Relaxed surfaces of LiAlH4 (P21/c)

Miller indices refer to the conventional cell with roughly a = 4.8 Å, b = 7.8 Å, c = 7.8 Å, beta = 112.1°. A slab's termination, or an adsorbate's site, needn't be the most stable one. Unless it was free, the lattice is the bulk crystal's, which may come from another functional.

A (11-2) slab (16 Al, 64 H and 16 Li atoms), relaxed in r2SCAN:
96
Lattice="9.1475 0 0 3.5138 9.1759 0 0 0 27.2611" pbc="T T F"
H 6.574 2.327 7.014
H 3.639 7.858 7.551
Li 2.62 6.391 7.713
H 10.009 6.521 7.655
H 8.401 8.564 7.818
H 2.126 0.301 8.144
H 3.655 5.056 8.212
H 4.081 2.469 8.414
Al 6.89 2.813 8.499
Li 3.896 0.703 8.579
H 8.46 3.127 8.727
Al 9.094 7.39 8.68
Al 4.456 8.581 8.754
H 1.713 3.445 8.89
H 6.068 4.171 8.896
Al 3.284 3.713 9.055
H 7.988 6.399 9.302
Li 6.272 5.851 9.443
H 6.437 1.698 9.608
H 5.108 7.365 9.646
H 9.06 0.25 9.657
H 10.075 7.962 9.834
Li 9.483 3.672 10.119
H 4.003 0.005 10.285
Li 7.317 0.379 10.505
H 3.725 3.977 10.588
H 10.333 5.313 10.6
H 1.164 2.47 11.312
H 7.882 3.924 11.253
H 6.06 5.804 11.265
H 3.04 7.003 11.419
Li 4.865 7.246 11.73
Al 4.334 0.298 11.838
H 5.087 9.067 11.805
Al 11.002 6.007 11.891
H 5.945 0.535 11.98
H 8.302 0.922 12.081
Al 0.755 1.218 12.236
Al 6.768 4.624 12.172
H 3.554 1.615 12.339
Li 3.741 3.451 12.396
H 5.597 3.612 12.622
H 9.901 6.844 12.727
H 7.443 8.189 12.723
H 2.505 4.859 12.861
H 7.427 5.364 13.445
Li 6.9 1.264 13.464
H 4.985 6.641 13.485
H 1.089 1.567 13.776
H 7.796 2.843 13.816
Li 8.322 6.944 13.797
H 3.57 3.348 14.4
H 7.78 0.019 14.538
H 5.321 1.364 14.535
H 9.625 4.596 14.639
Li 2.333 4.757 14.865
H 11.669 6.593 14.922
Al 5.319 6.99 15.025
Al 8.454 3.584 15.089
H 6.92 7.286 15.18
H 9.277 7.673 15.281
Al 4.22 2.201 15.37
Al 10.888 7.909 15.423
Li 1.21 0.962 15.531
H 4.502 8.316 15.456
H 3.034 1.205 15.842
H 4.911 5.738 15.949
H 9.162 2.404 15.996
H 7.34 4.284 16.008
H 4.889 2.895 16.661
H 2.35 4.231 16.674
Li 7.905 7.829 16.756
H 11.219 8.203 16.976
Li 5.739 4.536 17.142
H 5.147 0.245 17.427
H 0.966 0.843 17.615
H 6.162 7.958 17.604
H 8.785 6.51 17.653
Li 8.951 2.357 17.818
H 7.234 1.809 17.959
Al 2.791 4.494 18.206
H 9.154 4.037 18.365
H 4.362 4.763 18.371
H 6.762 5.08 18.534
Al 5.132 8.803 18.507
Al 6.128 0.818 18.581
Li 11.326 7.505 18.682
Al 8.332 5.395 18.762
H 11.141 5.739 18.847
H 2.42 3.152 19.049
H 3.949 7.906 19.117
H 10.335 8.82 19.443
Li 3.455 1.817 19.548
H 5.213 1.687 19.606
H 2.436 0.35 19.71
H 8.648 5.881 20.247

A (10-2) slab (12 Al, 48 H and 12 Li atoms), relaxed in r2SCAN with the first 36 atoms held:
72
Lattice="7.7832 0 0 0 9.8256 0 0 0 25.1746" pbc="T T F"
Li 0.276 0.334 10.551
H 5.735 2.2 10.644
Li 3.616 5.247 10.551
H 5.939 7.113 10.644
H 7.146 4.451 10.776
H 4.529 9.364 10.776
H 0.637 2.115 10.878
H 3.254 7.028 10.878
H 2.048 4.367 11.01
H 1.844 9.279 11.01
Li 4.168 1.319 11.103
Li 7.507 6.232 11.103
Al 1.57 3.049 11.806
Al 2.322 7.962 11.806
H 4.661 4.721 12.037
H 7.014 9.634 12.037
H 2.893 2.192 12.242
H 0.999 7.105 12.242
H 4.89 1.103 12.933
H 6.784 6.015 12.933
H 0.769 3.487 13.138
H 3.122 8.4 13.138
Al 6.213 0.246 13.369
Al 5.462 5.159 13.369
Li 3.616 1.976 14.072
Li 0.276 6.889 14.072
H 5.939 3.841 14.165
H 5.735 8.754 14.165
H 7.146 1.18 14.297
H 4.529 6.093 14.297
H 3.254 3.757 14.399
H 0.637 8.67 14.399
H 2.048 1.095 14.531
H 1.844 6.008 14.531
Li 7.507 2.961 14.624
Li 4.168 7.873 14.624
H 3.504 0.58 7.423
H 1.907 2.649 7.398
H 0.388 5.493 7.423
H 1.984 7.561 7.398
Li 0.572 3.738 7.793
Li 3.32 8.651 7.793
Al 2.462 1.448 8.329
Al 1.429 6.361 8.329
H 6.906 3.094 8.531
H 4.768 8.006 8.531
H 1.287 0.432 8.75
H 2.604 5.345 8.75
H 4.855 4.441 9.425
H 6.82 9.353 9.425
H 3.235 2.032 9.613
H 0.656 6.945 9.613
Al 6.123 3.562 9.879
Al 5.551 8.475 9.879
Al 2.232 4.645 15.295
Al 1.66 9.558 15.295
H 4.548 1.263 15.561
H 7.127 6.175 15.561
H 0.964 3.767 15.749
H 2.928 8.68 15.749
H 6.496 2.863 16.425
H 5.179 7.776 16.425
H 0.877 0.201 16.644
H 3.015 5.114 16.644
Al 5.321 1.847 16.846
Al 6.354 6.759 16.846
Li 4.463 4.47 17.381
Li 7.211 9.383 17.381
H 5.876 0.646 17.777
H 4.28 2.715 17.752
H 5.799 5.559 17.777
H 7.395 7.628 17.752

A (011) slab (8 Al, 32 H and 8 Li atoms), relaxed in r2SCAN with the first 22 atoms held:
48
Lattice="4.806 0 0 1.8819 10.6016 0 0 0 23.514" pbc="T T F"
H 4.203 3.587 9.831
Al 0.877 4.225 9.817
H 3.252 7.448 9.857
H 5.638 5.803 10.15
Al 2.467 10.198 10.544
Li 3.267 2.21 10.651
H 4.714 1.018 10.902
H 1.779 3.479 10.958
Li 1.805 7.106 11.026
H 6.371 9.003 11.199
H 3.947 10.135 11.179
H 2.741 6.181 12.335
H 5.123 7.313 12.315
Li 4.883 9.21 12.488
H 3.027 2.235 12.556
H 4.898 4.696 12.612
Li 1.539 3.504 12.863
Al 4.221 6.117 12.97
H 5.855 10.512 13.364
Al 3.929 1.489 13.697
H 0.603 2.127 13.683
H 3.436 8.867 13.657
H 3.212 2.498 6.9
H 0.907 1.126 7.027
H 2.932 8.01 7.233
H 5.102 10.459 7.167
Al 2.421 1.214 7.53
Li 6.402 9.297 7.625
Li 3.314 3.964 7.917
H 3.934 5.691 7.976
H 1.519 3.991 8.361
Al 3.845 7.282 8.354
H 5.341 7.893 8.363
H 2.561 9.977 8.968
H 2.489 1.464 9.155
H 2.317 4.25 14.359
H 4.127 6.339 14.546
H 3.287 1.723 15.153
H 6.153 8.423 15.151
Al 2.843 9.034 15.16
H 0.872 0.024 15.538
Li 1.492 1.75 15.597
Li 5.092 7.018 15.889
Al 2.386 4.5 15.984
H 1.586 5.857 16.347
H 3.756 8.305 16.281
H 3.899 4.588 16.487
H 1.594 3.216 16.614

A (100) slab (12 Al, 48 H and 12 Li atoms), relaxed in r2SCAN:
72
Lattice="7.7832 0 0 0 7.7696 0 0 0 29.2271" pbc="T T F"
H 2.04 0.851 7.059
H 1.852 4.735 7.059
Al 1.452 0.796 8.521
Al 2.439 4.681 8.521
H 0.487 2.038 8.942
H 3.274 3.331 8.883
H 3.405 5.923 8.942
H 0.618 7.216 8.883
H 2.649 0.81 9.676
H 1.243 4.695 9.676
Li 0.324 3.212 10.272
Li 3.568 7.097 10.272
Li 3.538 2.377 10.368
Li 0.354 6.262 10.368
H 4.898 0.994 10.706
H 6.777 4.878 10.706
H 6.98 2.42 11.502
H 1.89 2.5 11.474
H 4.499 3.656 11.465
H 4.694 6.304 11.502
H 2.002 6.385 11.474
H 7.176 7.541 11.465
Al 6.188 1.023 11.716
Al 5.486 4.908 11.716
Al 1.559 2.688 13.054
Al 2.332 6.573 13.054
H 3.014 0.263 13.162
H 0.878 4.148 13.162
H 5.678 0.997 13.253
H 5.996 4.882 13.253
H 0.589 1.54 13.614
H 3.303 5.425 13.614
H 2.953 2.718 13.899
H 0.939 6.603 13.899
Li 4.158 1.215 14.266
Li 7.517 5.1 14.266
Li 0.266 0.326 14.961
Li 3.625 4.211 14.961
H 4.831 2.708 15.328
H 6.844 6.593 15.328
H 4.48 0.002 15.613
H 7.194 3.886 15.613
H 1.787 0.544 15.974
H 2.105 4.429 15.974
H 6.905 1.278 16.065
H 4.77 5.163 16.065
Al 6.224 2.738 16.173
Al 5.451 6.623 16.173
Al 2.297 0.518 17.511
Al 1.595 4.403 17.511
H 0.803 3.007 17.725
H 3.089 6.891 17.725
H 3.284 1.77 17.762
H 5.893 2.926 17.753
H 0.608 5.655 17.762
H 5.781 6.811 17.753
H 1.007 0.548 18.521
H 2.885 4.433 18.521
Li 4.245 3.049 18.859
Li 7.43 6.934 18.859
Li 7.46 2.214 18.955
Li 4.215 6.099 18.955
H 6.54 0.732 19.551
H 5.134 4.616 19.551
H 4.509 2.096 20.345
H 7.296 3.388 20.285
H 7.165 5.98 20.345
H 4.378 7.273 20.285
Al 5.344 0.745 20.706
Al 6.331 4.63 20.706
H 5.932 0.691 22.168
H 5.743 4.576 22.168

A (11-1) slab (12 Al, 48 H and 12 Li atoms), relaxed in r2SCAN with the first 38 atoms held:
72
Lattice="7.4402 0 0 -1.2156 9.0663 0 0 0 28.739" pbc="T T F"
H 0.291 1.579 11.379
Li 1.6 2.976 11.526
H 6.436 6.441 11.534
H 1.041 4.743 11.625
H 3.323 3.002 12.187
Al 4.585 3.996 12.343
H 4.037 5.536 12.344
Al 4.071 0.301 12.404
H 3.404 7.827 12.403
H 5.333 1.295 12.56
H -1.041 8.62 13.122
Li 7.056 1.321 13.221
H 1.005 6.922 13.214
H 0.924 2.718 13.368
Li 2.728 6.328 13.504
H 3.055 0.494 13.644
H 5.369 3.726 13.726
Al -0.257 7.53 14.015
H 2.489 4.631 14.306
H 6.167 6.347 14.433
Al 1.473 3.449 14.724
H 3.287 7.252 15.013
H 6.817 1.419 15.095
Li 5.928 4.651 15.235
H 0.291 8.261 15.371
Li 2.815 0.592 15.518
H 0.211 4.056 15.525
H 2.257 2.359 15.617
H 4.539 0.618 16.179
Al 5.801 1.611 16.335
H 5.252 3.151 16.336
H 4.619 5.443 16.395
Al 4.071 6.983 16.396
H 5.333 7.976 16.552
H 0.175 6.235 17.114
H 2.22 4.538 17.205
Li -0.384 8.002 17.213
H 2.14 0.333 17.36
H 2.119 2.939 7.072
Al 2.859 2.57 8.429
H 3.41 1.029 8.473
H 4.115 3.57 8.748
H 6.456 1.914 9.088
H 0.908 0.054 9.26
Li 5.817 3.606 9.319
H -0.415 5.054 9.367
Li 1.44 8.805 9.547
H 1.854 2.731 9.713
Al 7.181 0.841 10.028
H 1.247 6.959 10.187
H 4.889 8.768 10.498
Al 0.224 5.785 10.666
H 3.245 0.552 11.06
H 5.638 3.785 11.149
Li 4.947 7.321 11.647
Li 3.709 3.658 17.092
H 3.018 7.194 17.59
H 6.626 1.36 17.679
Al 0.991 5.194 18.073
H 3.767 2.21 18.241
H -0.031 4.019 18.552
Al 2.69 1.072 18.711
H -0.638 8.248 19.026
Li -0.224 2.174 19.192
H 1.63 5.925 19.372
Li 2.839 7.373 19.42
H 1.523 1.858 19.479
H 2.199 9.065 19.651
H 4.541 7.409 19.991
H 6.462 0.884 20.266
Al 5.797 8.409 20.31
H -0.904 8.04 21.667
